Relaxed surfaces of TiPb2O4 (P42/mbc)

Miller indices refer to the conventional cell with roughly a = 8.8 Å, c = 6.0 Å. A slab's termination, or an adsorbate's site, needn't be the most stable one. Unless it was free, the lattice is the bulk crystal's, which may come from another functional.

A (111) slab (48 O, 24 Pb and 12 Ti atoms), relaxed in r2SCAN with the first 34 atoms held:
84
Lattice="10.5734 0 0 3.4377 9.9989 0 0 0 28.2019" pbc="T T F"
O 8.706 2.44 11.653
O 11.367 2.747 11.842
Pb 4.288 5.347 11.893
Pb 6.545 2.384 12.006
O 10.04 4.984 12.057
O 2.128 5.291 12.247
Pb 2.664 1.801 12.797
O 7.799 9.527 12.857
Ti 9.844 3.252 13.025
O 7.415 6.657 13.025
Ti 6.276 8.252 13.025
O 5.138 9.847 13.025
O 4.575 7.226 13.193
Pb 13.551 9.571 13.254
O 6.987 1.213 13.804
O 8.143 3.63 13.993
Pb 11.738 6.09 14.044
O 9.826 1.648 14.208
Pb 9.669 9.187 14.158
O 10.982 4.065 14.398
Pb 7.856 5.706 14.948
O 6.259 8.051 15.009
Ti 8.125 2.026 15.177
O 5.696 5.43 15.177
Ti 4.557 7.025 15.177
O 3.419 8.62 15.177
O 3.034 5.75 15.345
Pb 4.732 3.477 15.405
O 8.706 9.986 15.955
O 7.929 0.294 16.145
Pb 11.424 2.894 16.196
Pb 6.545 9.93 16.309
O 6.602 2.531 16.36
O 9.264 2.838 16.549
O 2.335 5.263 7.43
Pb 6.319 3.735 7.605
Pb 10.74 5.364 7.819
O 5.03 2.051 8.014
O 10.812 9.439 8.459
O 5.032 5.238 8.706
Pb 2.996 1.702 8.848
Ti 6.247 0.714 8.921
O 7.421 2.301 8.998
Ti 3.152 5.394 9.002
O 7.991 9.683 9.033
Pb 5.426 7.614 9.093
O 10.491 3.78 9.399
Pb 9.497 1.799 9.705
O 11.67 6.068 9.715
O 2.742 3.924 10.007
O 3.651 6.897 10.139
Pb 11.381 8.29 10.377
O 6.282 0.471 10.795
O 3.517 1.126 10.9
Ti 11.532 4.443 10.92
O 9.234 7.867 10.875
Ti 7.996 9.411 10.857
O 6.472 8.142 11.019
Pb 8.201 5.951 11.082
Pb 13.206 9.326 17.12
O 4.362 7.135 17.183
Ti 6.437 0.835 17.282
O 3.879 4.152 17.302
Ti 2.838 5.866 17.344
O 12.173 7.41 17.327
O 11.688 4.807 17.407
Pb 10.026 6.987 17.825
O 7.183 8.38 18.063
O 4.654 1.354 18.195
Pb 8.472 3.479 18.497
O 9.737 9.209 18.487
O 7.478 1.498 18.803
Pb 5.408 7.663 19.109
O 10.548 2.977 19.204
O 2.843 5.594 19.169
Ti 7.681 9.883 19.2
Ti 11.722 4.564 19.281
Pb 4.4 3.576 19.354
O 2.363 0.04 19.496
O 10.595 5.838 19.743
O 2.366 3.227 20.188
Pb 10.667 9.913 20.383
Pb 1.077 1.543 20.597
O 5.061 0.015 20.772

A (110) slab (32 O, 16 Pb and 8 Ti atoms), relaxed in r2SCAN with the first 16 atoms held:
56
Lattice="6.029 0 0 0 12.284 0 0 0 26.8221" pbc="T T F"
Pb 0 0.081 11.549
Pb 3.014 6.061 11.549
O 0 2.918 11.636
O 3.014 3.224 11.636
O 1.507 9.213 12.3
O 4.522 9.213 12.3
Pb 0 8.004 13.33
Pb 3.014 10.422 13.33
Pb 3.014 1.862 13.492
Pb 0 4.28 13.492
O 1.507 3.071 14.522
O 4.522 3.071 14.522
O 3.014 9.06 15.186
O 0 9.366 15.186
Pb 3.014 6.223 15.273
Pb 0 12.203 15.273
Pb 3.014 7.764 7.795
Pb 0 10.662 7.795
O 1.507 9.213 8.337
O 4.522 9.213 8.337
Pb 3.014 0.347 9.01
Pb 0 5.795 9.01
O 3.014 2.835 9.106
O 0 3.307 9.106
O 3.014 7.881 10.098
O 0 10.545 10.098
O 1.486 1.076 10.34
O 4.543 1.076 10.34
Ti 1.507 3.071 10.269
Ti 4.522 3.071 10.269
O 1.529 5.066 10.34
O 4.5 5.066 10.34
O 0 7.973 10.438
Ti 1.507 9.213 10.373
Ti 4.522 9.213 10.373
O 3.014 10.453 10.438
O 3.014 1.831 16.384
Ti 1.507 3.071 16.449
Ti 4.522 3.071 16.449
O 0 4.311 16.384
O 1.529 7.218 16.482
O 4.5 7.218 16.482
O 1.486 11.208 16.482
O 4.543 11.208 16.482
Ti 1.507 9.213 16.553
Ti 4.522 9.213 16.553
O 0 1.739 16.725
O 3.014 4.403 16.725
O 0 8.977 17.716
O 3.014 9.449 17.716
Pb 0 6.489 17.812
Pb 3.014 11.937 17.812
O 1.507 3.071 18.485
O 4.522 3.071 18.485
Pb 0 1.622 19.027
Pb 3.014 4.52 19.027

A (100) slab (32 O, 16 Pb and 8 Ti atoms), relaxed in r2SCAN with the first 36 atoms held:
56
Lattice="6.029 0 0 0 8.6861 0 0 0 33.6681" pbc="T T F"
Pb 0 5.717 11.579
Pb 3.014 3.084 11.693
O 1.507 7.3 11.705
O 4.522 7.3 11.705
O 1.507 2.957 13.277
O 4.522 2.957 13.277
Pb 3.014 7.427 13.289
Pb 0 1.374 13.403
O 3.014 5.151 13.638
O 0 5.368 13.855
Ti 1.507 4.343 14.663
Ti 4.522 4.343 14.663
O 0 3.318 15.47
O 3.014 3.535 15.687
Pb 0 7.313 15.922
Pb 3.014 1.259 16.036
O 1.507 5.729 16.048
O 4.522 5.729 16.048
O 1.507 1.386 17.62
O 4.522 1.386 17.62
Pb 3.014 5.602 17.632
Pb 0 2.969 17.746
O 3.014 7.878 17.981
O 0 7.661 18.198
Ti 1.507 0 19.006
Ti 4.522 0 19.006
O 0 1.025 19.813
O 3.014 0.808 20.03
Pb 0 5.717 20.265
Pb 3.014 3.084 20.379
O 1.507 7.3 20.391
O 4.522 7.3 20.391
O 1.507 2.957 21.963
O 4.522 2.957 21.963
Pb 3.014 7.427 21.975
Pb 0 1.374 22.089
Pb 3.014 0.476 7.485
O 1.533 1.298 8.819
O 4.496 1.298 8.819
Pb 0 2.711 9.343
O 3.014 7.836 9.31
O 0 7.714 9.594
Ti 1.509 8.587 10.283
Ti 4.52 8.587 10.283
O 0 1.165 11.07
O 3.014 0.823 11.332
O 3.014 5.166 22.336
O 0 5.508 22.598
Ti 1.509 4.244 23.385
Ti 4.52 4.244 23.385
O 0 3.371 24.074
Pb 0 7.054 24.325
O 3.014 3.493 24.358
O 1.533 5.641 24.849
O 4.496 5.641 24.849
Pb 3.014 4.819 26.183

A (101) slab (48 O, 24 Pb and 12 Ti atoms), relaxed in r2SCAN with the first 28 atoms held:
84
Lattice="8.6861 0 0 0 10.5734 0 0 0 28.6624" pbc="T T F"
O 5.729 0.019 12.303
O 7.661 2.644 12.315
O 7.3 5.305 12.303
O 5.151 7.753 12.439
Pb 2.969 2.273 12.573
Pb 7.427 7.466 12.638
Ti 0 4.167 13.093
Ti 4.343 9.454 13.093
Pb 3.084 6.155 13.548
Pb 7.313 0.774 13.613
O 0.808 5.868 13.747
O 3.318 0.403 13.871
O 1.386 3.029 13.883
O 2.957 8.315 13.883
O 5.729 1.738 14.779
O 7.3 7.024 14.779
O 5.368 9.65 14.792
O 7.878 4.185 14.915
Pb 1.374 9.279 15.049
Pb 5.602 3.898 15.114
Ti 4.343 0.599 15.569
Ti 0 5.886 15.569
Pb 1.259 2.587 16.024
Pb 5.717 7.78 16.09
O 3.535 2.3 16.223
O 1.025 7.409 16.347
O 1.386 4.748 16.36
O 2.957 10.034 16.36
O 8.246 1.891 7.11
O 5.1 6.973 7.216
Pb 7.402 3.883 7.526
Pb 2.866 2.978 7.641
O 7.421 9.789 7.566
Pb 3.608 9.101 7.735
O 5.087 4.106 8.038
Ti 8.562 0.452 8.132
O 2.594 5.039 8.303
Pb 6.972 7.787 8.335
Ti 4.373 5.79 8.362
O 1.568 10.196 8.501
O 3.116 7.503 9.092
O 1.416 2.529 9.201
O 5.407 8.908 9.501
O 7.6 3.6 9.689
O 7.924 0.775 9.884
Pb 1.262 5.826 9.992
O 5.289 6.191 9.953
Pb 5.63 0.481 10.148
Ti 0.286 2.475 10.576
Ti 4.207 7.686 10.705
Pb 1.279 9.699 10.75
Pb 5.941 4.094 11.071
O 3.508 9.415 11.3
O 2.885 6.517 11.398
O 1.096 4.013 11.468
O 1.34 1.163 11.569
O 7.346 8.89 17.093
O 7.59 6.04 17.194
O 5.801 3.536 17.265
O 5.178 0.638 17.363
Pb 2.745 5.959 17.592
Pb 7.408 0.354 17.912
Ti 4.479 2.367 17.958
Ti 8.4 7.577 18.087
Pb 3.056 9.572 18.514
O 3.397 3.862 18.71
Pb 7.424 4.227 18.67
O 0.762 9.278 18.778
O 1.086 6.453 18.973
O 3.279 1.145 19.161
O 7.271 7.524 19.462
O 5.571 2.55 19.57
O 7.118 10.43 20.161
Pb 1.714 2.266 20.328
Ti 4.313 4.263 20.3
O 6.092 5.014 20.359
Ti 0.124 9.601 20.531
O 3.599 5.947 20.625
Pb 5.078 0.952 20.928
Pb 5.82 7.075 21.021
O 1.265 0.264 21.097
Pb 1.284 6.17 21.136
O 3.586 3.08 21.446
O 0.441 8.162 21.553

A (101) slab (80 O, 40 Pb and 20 Ti atoms), relaxed in r2SCAN with the first 28 atoms held:
140
Lattice="8.6861 0 0 0 10.5734 0 0 0 38.568" pbc="T T F"
O 5.729 3.456 17.256
O 7.661 6.082 17.268
O 7.3 8.743 17.256
O 5.151 0.617 17.392
Pb 2.969 5.711 17.526
Pb 7.427 0.33 17.591
Ti 4.343 2.318 18.046
Ti 0 7.605 18.046
Pb 3.084 9.593 18.501
Pb 7.313 4.212 18.566
O 0.808 9.306 18.7
O 2.957 1.18 18.836
O 3.318 3.841 18.823
O 1.386 6.466 18.836
O 5.368 2.514 19.745
O 5.729 5.175 19.732
O 7.3 10.462 19.732
O 7.878 7.622 19.868
Pb 1.374 2.143 20.002
Pb 5.602 7.336 20.067
Ti 4.343 4.037 20.522
Ti 0 9.324 20.522
Pb 5.717 0.644 21.042
Pb 1.259 6.025 20.977
O 3.535 5.738 21.176
O 1.025 0.273 21.3
O 2.957 2.899 21.312
O 1.386 8.185 21.312
O 8.213 1.889 7.12
O 5.033 6.92 7.204
Pb 7.319 3.864 7.517
Pb 2.848 2.95 7.638
O 7.322 9.793 7.571
Pb 3.511 9.038 7.724
Ti 8.491 0.434 8.13
O 5.01 4.064 8.084
O 2.52 4.997 8.298
Pb 6.886 7.774 8.33
Ti 4.293 5.779 8.377
O 1.48 10.148 8.503
O 3.048 7.434 9.091
O 1.424 2.46 9.235
O 5.292 8.893 9.457
O 7.58 3.601 9.682
O 7.85 0.787 9.871
O 5.249 6.18 9.942
Pb 1.224 5.816 10.003
Pb 5.55 0.469 10.074
Ti 0.251 2.465 10.552
Ti 4.152 7.68 10.744
Pb 1.204 9.646 10.741
Pb 5.903 4.136 11.047
O 3.417 9.381 11.322
O 2.851 6.479 11.428
O 1.081 3.972 11.475
O 1.206 1.103 11.611
O 7.343 5.305 12.241
O 5.706 10.541 12.192
O 7.627 2.695 12.351
O 5.146 7.753 12.376
Pb 2.904 2.186 12.501
Pb 7.438 7.442 12.649
Ti 8.654 4.118 13.099
Ti 4.32 9.45 13.133
Pb 7.319 0.743 13.509
Pb 3.017 6.056 13.584
O 0.78 5.903 13.779
O 3.335 0.378 13.878
O 1.418 3.032 13.889
O 3.007 8.247 13.917
O 5.751 1.698 14.766
O 7.251 6.981 14.773
O 5.38 9.628 14.758
O 7.886 4.168 14.934
Pb 1.404 9.261 15.025
Pb 5.615 3.864 15.1
Ti 4.364 0.609 15.579
Ti 8.684 5.882 15.57
Pb 1.258 2.584 16.015
Pb 5.707 7.774 16.101
O 3.547 2.286 16.216
O 1.015 7.412 16.347
O 1.392 4.745 16.357
O 2.974 10.018 16.353
O 7.294 1.61 22.211
O 5.712 6.91 22.215
O 7.671 9.517 22.221
O 5.139 4.069 22.352
Pb 2.979 9.155 22.467
Pb 7.428 3.771 22.553
Ti 0.002 0.473 22.998
Ti 4.322 5.746 22.989
Pb 3.071 2.491 23.468
Pb 7.283 7.667 23.543
O 0.801 2.187 23.634
O 2.935 4.657 23.802
O 3.306 7.301 23.81
O 1.435 9.947 23.795
O 7.268 3.323 24.679
O 5.351 5.977 24.69
O 5.679 8.681 24.651
O 7.906 0.452 24.789
Pb 5.669 0.299 24.984
Pb 1.367 5.612 25.059
Ti 4.366 7.478 25.435
Ti 0.033 2.237 25.469
Pb 1.248 9.486 25.919
Pb 5.782 4.169 26.067
O 1.059 3.661 26.217
O 3.54 9.176 26.192
O 1.343 1.05 26.327
O 2.98 6.388 26.376
O 7.48 5.252 26.957
O 7.605 2.383 27.093
O 5.835 10.45 27.14
O 5.269 7.548 27.246
Pb 2.783 2.22 27.521
Pb 7.482 7.282 27.827
Ti 4.534 9.249 27.824
Ti 8.435 3.89 28.016
Pb 3.136 5.886 28.494
O 3.437 0.175 28.626
Pb 7.463 0.539 28.565
O 0.836 5.568 28.697
O 1.106 2.754 28.886
O 3.394 8.035 29.111
O 7.262 3.895 29.333
O 5.638 9.494 29.477
O 7.206 6.78 30.065
Ti 4.393 0.576 30.192
Pb 1.8 9.155 30.238
O 6.166 1.358 30.27
Ti 0.195 5.922 30.438
O 3.676 2.291 30.484
Pb 5.175 7.89 30.844
Pb 5.838 3.405 30.93
O 1.364 7.135 30.997
Pb 1.367 2.491 31.051
O 0.473 4.466 31.448
O 3.653 10.009 31.364

A (112) slab (64 O, 32 Pb and 16 Ti atoms), relaxed in r2SCAN with the first 40 atoms held:
112
Lattice="12.284 0 0 0 13.6837 0 0 0 25.6597" pbc="T T F"
Pb 1.862 4.057 11.441
Pb 10.422 10.899 11.441
O 1.111 0.564 11.477
Ti 3.071 0.564 11.477
O 5.031 0.564 11.477
Ti 9.213 0.564 11.477
Pb 10.422 3.912 11.512
Ti 3.071 7.405 11.477
O 7.253 7.405 11.477
Ti 9.213 7.405 11.477
O 11.173 7.405 11.477
Pb 1.862 10.754 11.512
Pb 6.061 2.313 12.297
O 3.224 2.391 12.259
O 3.071 5.646 12.34
Pb 6.223 9.155 12.297
O 9.06 9.233 12.259
O 9.213 12.488 12.34
O 10.509 1.365 12.762
O 1.775 8.207 12.762
O 7.917 1.09 12.897
O 4.367 7.932 12.897
O 9.213 3.651 13.319
O 3.071 10.493 13.319
Pb 0.081 0.142 13.363
O 2.918 0.064 13.401
O 9.366 6.906 13.401
Pb 12.203 6.984 13.363
Pb 4.28 5.385 14.147
Pb 8.004 12.227 14.147
O 1.111 1.892 14.183
Ti 3.071 1.892 14.183
O 5.031 1.892 14.183
Ti 9.213 1.892 14.183
Pb 8.004 5.24 14.219
Ti 3.071 8.734 14.183
O 7.253 8.734 14.183
Ti 9.213 8.734 14.183
O 11.173 8.734 14.183
Pb 4.28 12.082 14.219
Pb 11.38 4.926 6.852
Pb 0.904 11.768 6.852
O 9.593 0.21 7.763
O 2.691 7.052 7.763
O 10.782 6.715 8.008
O 1.502 13.557 8.008
O 9.581 4.33 8.147
O 2.703 11.171 8.147
O 0.791 4.801 8.195
O 11.493 11.643 8.195
Pb 8.405 1.933 8.536
O 7.51 6.512 8.465
Pb 3.879 8.775 8.536
O 4.774 13.354 8.465
Ti 2.209 5.69 8.807
Ti 9.205 5.987 8.803
Ti 10.075 12.532 8.807
Ti 3.079 12.829 8.803
Pb 4.433 2.446 8.958
Pb 7.851 9.288 8.958
Pb 0.259 1.155 9.495
O 3.276 4.269 9.522
Pb 12.025 7.997 9.495
O 9.008 11.111 9.522
O 2.843 1.264 9.711
O 9.441 8.106 9.711
O 7.83 0.305 10.187
Pb 6.224 5.814 10.244
O 4.454 7.146 10.187
Pb 6.06 12.656 10.244
O 1.584 6.522 10.338
O 10.7 13.364 10.338
O 9.491 2.227 10.456
O 2.793 9.069 10.456
O 9.104 5.609 10.662
O 3.18 12.45 10.662
O 2.962 3.689 14.998
O 9.322 10.53 14.998
O 8.935 0.229 15.203
O 3.349 7.071 15.203
O 7.726 2.775 15.322
O 4.558 9.617 15.322
Pb 0.082 3.483 15.416
Pb 12.202 10.325 15.416
O 10.596 2.151 15.473
O 1.688 8.993 15.473
O 3.299 1.191 15.949
O 8.985 8.033 15.949
O 9.418 5.028 16.138
O 2.866 11.87 16.138
Pb 5.883 1.3 16.165
Pb 6.401 8.142 16.165
Pb 1.709 0.009 16.701
Pb 10.575 6.851 16.701
Ti 3.063 3.31 16.857
Ti 8.351 3.607 16.852
Ti 9.221 10.152 16.857
Ti 3.933 10.449 16.852
Pb 10.021 0.522 17.123
Pb 2.263 7.364 17.123
O 1.368 2.785 17.195
O 10.916 9.627 17.195
O 6.933 4.496 17.464
O 3.439 4.968 17.513
O 5.351 11.338 17.464
O 8.845 11.809 17.513
O 4.64 2.582 17.652
O 7.644 9.424 17.652
O 8.833 2.245 17.897
O 3.451 9.087 17.897
Pb 5.238 4.371 18.808
Pb 7.046 11.213 18.808

A (221) slab (64 O, 32 Pb and 16 Ti atoms), relaxed in r2SCAN with the first 52 atoms held:
112
Lattice="12.284 0 0 6.142 13.5321 0 0 0 28.238" pbc="T T F"
O 9.366 4.465 11.596
Pb 12.203 4.426 11.673
O 3.071 6.109 11.689
Ti 3.071 2.534 12.067
O 7.253 2.534 12.067
Ti 9.213 2.534 12.067
O 11.173 2.534 12.067
O 9.213 12.49 12.445
O 9.366 0.602 12.537
Pb 12.203 0.642 12.46
O 4.367 3.946 12.614
Pb 8.004 10.679 12.679
Pb 16.564 10.606 12.823
O 1.775 3.807 12.888
Pb 6.223 7.112 13.041
O 9.06 7.151 12.964
O 15.355 8.795 13.057
Ti 3.071 5.22 13.435
O 7.253 5.22 13.435
Ti 9.213 5.22 13.435
O 11.173 5.22 13.435
O 3.071 1.644 13.813
Pb 6.223 3.328 13.828
O 9.06 3.289 13.905
O 14.059 6.632 13.982
Pb 10.422 13.366 14.047
Pb 14.146 13.292 14.191
O 4.367 6.493 14.256
O 9.366 9.837 14.333
Pb 12.203 9.798 14.41
O 15.355 11.481 14.425
O 7.253 7.906 14.803
Ti 9.213 7.906 14.803
O 11.173 7.906 14.803
Ti 15.355 7.906 14.803
O 3.071 4.33 15.181
Pb 12.203 6.014 15.197
O 9.366 5.975 15.274
Pb 1.862 2.52 15.415
O 4.367 9.318 15.35
Pb 10.422 2.446 15.559
O 14.059 9.179 15.624
O 9.06 12.523 15.701
O 9.213 0.635 15.793
Pb 6.223 12.484 15.778
O 7.253 10.592 16.171
Ti 9.213 10.592 16.171
O 11.173 10.592 16.171
Ti 15.355 10.592 16.171
O 15.355 7.016 16.549
Pb 6.223 8.7 16.565
O 9.06 8.661 16.642
Pb 10.328 12.507 7.737
O 9.116 10.729 7.989
O 16.756 10.58 8.283
Pb 5.103 8.54 8.538
Pb 17.736 12.587 8.639
O 2.914 0.508 8.866
O 15.462 12.646 8.989
Pb 1.618 2.223 9.098
O 13.473 10.514 9.168
O 6.898 9.344 9.451
Ti 15.196 10.758 9.483
Ti 8.33 10.388 9.557
O 10.686 12.334 9.942
O 15.771 8.938 10.076
Pb 6.401 1.675 10.234
O 9.012 1.743 10.292
O 3.069 3.434 10.269
O 7.843 11.987 10.283
Pb 4.522 5.012 10.491
O 17.316 13.246 10.73
Ti 9.311 13.313 10.688
Ti 15.334 13.497 10.68
O 13.366 13.301 10.832
O 9.299 9.566 11.004
Pb 12.446 11.324 10.991
Pb 10.025 7.525 11.079
O 1.719 1.363 11.193
O 15.139 11.392 11.259
Pb 14.239 7.995 11.362
O 4.309 1.193 11.466
O 14.117 11.933 16.772
Pb 4.187 5.131 16.876
O 3.287 1.734 16.979
O 16.707 11.763 17.045
Pb 5.98 1.801 17.247
O 9.127 3.559 17.234
Pb 8.401 5.6 17.159
O 11.202 13.357 17.406
O 7.252 13.411 17.508
Ti 9.234 13.161 17.558
Ti 15.257 13.345 17.55
Pb 13.904 8.114 17.747
O 9.414 11.382 17.946
O 10.583 1.139 17.955
O 15.357 9.691 17.969
Pb 12.025 11.451 18.004
O 2.655 4.187 18.162
O 7.74 0.791 18.296
Ti 10.096 2.738 18.681
Ti 3.23 2.368 18.755
O 11.528 3.781 18.787
O 4.953 2.612 19.07
Pb 16.808 10.902 19.14
O 2.964 0.48 19.249
O 15.512 12.618 19.372
Pb 0.69 0.539 19.599
Pb 13.322 4.585 19.7
O 1.67 2.546 19.955
O 9.31 2.396 20.249
Pb 8.098 0.618 20.501

A (201) slab (48 O, 24 Pb and 12 Ti atoms), relaxed in r2SCAN with the first 32 atoms held:
84
Lattice="8.6861 0 0 0 14.8608 0 0 0 25.7586" pbc="T T F"
O 7.3 6.832 10.874
O 5.729 14.263 10.874
O 1.386 2.766 11.361
O 2.957 10.197 11.361
Pb 7.313 0.551 11.858
O 7.878 4.2 11.949
Pb 5.717 7.981 11.858
O 5.151 11.631 11.949
Ti 0 6.022 11.998
Ti 4.343 13.453 11.998
O 3.318 0.287 12.224
Pb 5.602 3.996 12.232
O 1.025 7.717 12.224
Pb 7.427 11.427 12.232
O 5.729 1.848 12.636
O 7.3 9.278 12.636
O 1.386 5.212 13.123
O 2.957 12.643 13.123
Pb 1.259 3.064 13.527
O 7.661 6.773 13.535
Pb 3.084 10.494 13.527
O 5.368 14.204 13.535
Ti 4.343 1.038 13.76
O 3.535 2.86 13.81
Ti 0 8.468 13.76
O 0.808 10.29 13.81
Pb 2.969 6.509 13.901
Pb 1.374 13.94 13.901
O 5.729 4.294 14.398
O 7.3 11.724 14.398
O 2.957 0.228 14.885
O 1.386 7.658 14.885
O 7.895 1.424 7.269
O 5.134 8.855 7.269
Pb 6.25 2.632 8.192
Pb 6.779 10.063 8.192
Ti 0.169 1.141 8.719
Pb 6.99 6.496 8.731
Ti 4.174 8.571 8.719
Pb 6.039 13.926 8.731
O 1.036 2.871 8.85
Pb 2.745 5.654 8.914
O 3.308 10.302 8.85
Pb 1.599 13.084 8.914
O 1.963 0.359 8.975
O 7.278 4.344 9.042
O 2.38 7.79 8.975
O 5.752 11.774 9.042
O 4.783 6.748 9.202
O 8.246 14.179 9.202
O 7.581 1.903 9.98
O 5.448 9.333 9.98
Ti 0.106 3.691 10.197
Ti 4.237 11.122 10.197
O 0.874 5.417 10.311
O 3.469 12.847 10.311
Pb 3.107 1.714 10.398
Pb 1.236 9.145 10.398
O 5.217 1.643 15.448
Pb 7.45 5.346 15.361
O 7.812 9.073 15.448
Pb 5.579 12.776 15.361
Ti 4.449 3.369 15.562
Ti 8.58 10.799 15.562
O 3.238 5.157 15.779
O 1.105 12.588 15.779
O 0.44 0.312 16.557
O 3.903 7.742 16.557
O 2.935 2.716 16.717
O 1.408 10.147 16.717
Pb 7.088 1.406 16.845
O 6.306 6.701 16.783
Pb 5.942 8.837 16.845
O 6.723 14.131 16.783
O 5.379 4.189 16.908
O 7.651 11.619 16.908
Pb 2.647 0.564 17.028
Ti 4.512 5.919 17.04
Pb 1.696 7.994 17.028
Ti 8.518 13.35 17.04
Pb 1.907 4.428 17.566
Pb 2.436 11.858 17.566
O 3.552 5.636 18.489
O 0.791 13.066 18.489

A (211) slab (64 O, 32 Pb and 16 Ti atoms), relaxed in r2SCAN with the first 56 atoms held:
112
Lattice="10.5734 0 0 3.6979 13.1746 0 0 0 29.9083" pbc="T T F"
O 2.856 3.613 11.911
O 2.128 0.436 11.984
O 13.56 13.127 12.329
O 5.696 3.334 12.435
Ti 2.839 5.515 12.505
Ti 4.687 12.103 12.505
O 10.555 7.697 12.575
Pb 6.451 1.304 12.762
O 6.21 10.842 12.763
O 2.643 7.468 12.855
Pb 8.394 7.865 12.891
O 3.549 10.595 13.026
Pb 10.019 4.219 13.195
Pb 11.962 10.93 13.152
Pb 4.513 8.674 13.448
Pb 2.57 1.962 13.491
O 10.982 2.298 13.617
Pb 6.137 5.027 13.752
O 11.889 5.425 13.788
O 8.321 2.05 13.88
Pb 8.08 11.588 13.881
Ti 9.844 0.79 14.138
O 3.977 5.196 14.068
Ti 11.693 7.377 14.138
O 8.836 9.559 14.208
O 4.67 12.94 14.314
O 11.675 9.28 14.732
O 12.404 12.457 14.659
O 9.264 4.16 15.25
O 9.992 7.336 15.176
O 6.424 3.676 15.594
O 2.258 7.058 15.701
Ti 8.125 2.652 15.771
Ti 9.974 9.239 15.771
O 7.117 11.421 15.84
O 9.648 1.392 16.028
Pb 3.013 5.028 16.027
O 9.778 11.192 16.12
Pb 4.956 11.589 16.157
O 6.987 1.144 16.291
Pb 4.826 1.48 16.417
Pb 6.581 7.943 16.46
Pb 11.648 12.398 16.713
Pb 9.705 5.686 16.756
O 7.545 6.022 16.882
Pb 2.7 8.751 17.017
Pb 0.945 2.138 17.146
O 4.883 5.774 17.145
O 8.451 9.148 17.054
O 11.113 8.92 17.333
Ti 6.406 4.514 17.403
Ti 8.255 11.101 17.403
O 1.7 0.108 17.473
O 8.108 3.49 17.579
O 5.268 3.006 17.924
O 8.238 13.004 17.998
Pb 5.199 4.222 7.697
O 6.237 2.355 7.829
O 9.158 9.373 8.525
O 6.933 6.831 8.776
O 9.587 12.909 8.767
Pb 8.265 5.174 9.148
O 3.605 3.919 9.242
O 6.328 9.357 9.2
Ti 6.197 1.355 9.323
Ti 8.007 8.393 9.404
Pb 4.862 7.487 9.623
O 6.209 4.28 9.808
Pb 2.962 0.33 9.883
Pb 1.592 3.738 10.034
Pb 9.68 11.032 9.963
O 9.205 6.928 10.107
Pb 9.662 0.617 10.297
O 7.602 11.657 10.425
O 4.794 1.763 10.471
Pb 11.294 7.683 10.531
O 7.626 1.255 10.641
O 4.849 11.552 10.676
Ti 4.775 3.869 10.846
Ti 6.263 10.29 10.831
O 1.616 5.695 10.935
O 8.071 9.223 11.104
O 5.32 8.632 11.432
O 4.459 5.629 11.459
O 6.634 10.988 18.45
O 5.774 7.985 18.477
O 3.023 7.394 18.804
O 9.478 10.922 18.974
Ti 4.83 6.327 19.077
Ti 6.319 12.748 19.062
O 6.245 5.064 19.233
O 10.344 2.187 19.267
O 2.602 1.679 19.438
Pb 10.373 8.934 19.377
O 3.491 4.96 19.483
Pb 8.307 2.825 19.611
O 12.462 9.688 19.801
Pb 11.987 5.585 19.945
Pb 9.502 12.879 19.874
Pb 4.434 3.112 20.025
O 4.884 12.337 20.1
Pb 6.232 9.13 20.285
Ti 3.087 8.224 20.504
Ti 1.199 2.087 20.585
O 4.766 7.259 20.708
O 7.489 12.697 20.666
Pb 13.402 11.442 20.76
O 1.507 3.707 21.141
O 4.161 9.786 21.133
O 12.509 7.244 21.383
O 1.159 1.087 22.079
Pb 5.895 12.395 22.211
